Relaxed structures from a DFT study of gaseous VEtCl3; name: trichloro(ethyl)vanadium

They can include metastable forms and fragments. An ion may have rearranged or come apart. Learned potentials proposed many of the starting structures.

The neutral form of VEtCl3 (2 C, 3 Cl, 5 H and 1 V atoms, doublet), relaxed in ωB97X-D3(BJ):
11
pbc="F F F"
V -0.33 0.371 1.432
C 0.388 0.109 -1.419
C -0.086 -0.682 -0.213
H -0.389 0.792 -1.767
H 0.637 -0.567 -2.243
H 1.279 0.696 -1.188
H -1.014 -1.236 -0.379
H 0.675 -1.376 0.177
Cl -1.853 1.722 0.793
Cl -0.904 -1.042 2.942
Cl 1.597 1.213 1.865

The cation of VEtCl3 (2 C, 3 Cl, 5 H and 1 V atoms, charge +1, singlet), relaxed in ωB97X-D3(BJ):
11
pbc="F F F"
V -0.733 -1.267 -0.118
C 1.015 0.969 0.38
C -0.27 0.613 -0.341
H 1.871 0.415 -0.004
H 1.199 2.034 0.2
H 0.937 0.824 1.457
H -0.229 0.693 -1.436
H -1.174 1.103 0.045
Cl 0.839 -2.324 -0.927
Cl -2.485 -1.518 -1.166
Cl -0.97 -1.541 1.909

The anion of VEtCl3 (2 C, 3 Cl, 5 H and 1 V atoms, charge -1, triplet), relaxed in ωB97X-D3(BJ):
11
pbc="F F F"
V -0.355 0.379 1.432
C 0.413 0.081 -1.426
C -0.037 -0.756 -0.228
H -0.338 0.836 -1.678
H 0.588 -0.525 -2.326
H 1.342 0.613 -1.202
H -0.975 -1.286 -0.44
H 0.715 -1.511 0.038
Cl -1.983 1.86 0.882
Cl -1.002 -1.066 3.056
Cl 1.631 1.375 1.894

The neutral form of VEtCl2 (2 C, 2 Cl, 5 H and 1 V atoms, triplet), relaxed in ωB97X-D3(BJ):
10
pbc="F F F"
V 0.749 0.648 -0.952
C -0.65 -0.072 0.796
C 0.122 -1.027 -0.09
H -1.731 -0.16 0.703
H -0.348 -0.098 1.842
H -0.472 1.02 0.522
H -0.494 -1.661 -0.726
H 0.901 -1.594 0.418
Cl 2.518 1.542 0.016
Cl -0.596 1.403 -2.529

The cation of VEtCl2 (2 C, 2 Cl, 5 H and 1 V atoms, charge +1, doublet), relaxed in ωB97X-D3(BJ):
10
pbc="F F F"
V 0.843 -0.974 -0.038
C -0.687 0.654 -0.639
C -0.235 0.43 0.777
H -1.744 0.45 -0.806
H -0.385 1.614 -1.056
H -0.205 -0.076 -1.39
H -0.97 0.016 1.466
H 0.383 1.206 1.224
Cl 2.855 -0.466 -0.034
Cl 0.145 -2.854 0.497

The anion of VEtCl2 (2 C, 2 Cl, 5 H and 1 V atoms, charge -1, quartet), relaxed in ωB97X-D3(BJ):
10
pbc="F F F"
V 1.178 -0.948 0.957
C -0.736 0.524 -0.906
C -0.344 0.469 0.575
H -1.531 1.253 -1.135
H 0.127 0.786 -1.528
H -1.089 -0.454 -1.253
H -1.231 0.226 1.184
H -0.011 1.465 0.908
Cl 3.271 -0.191 0.277
Cl 0.366 -3.13 0.921
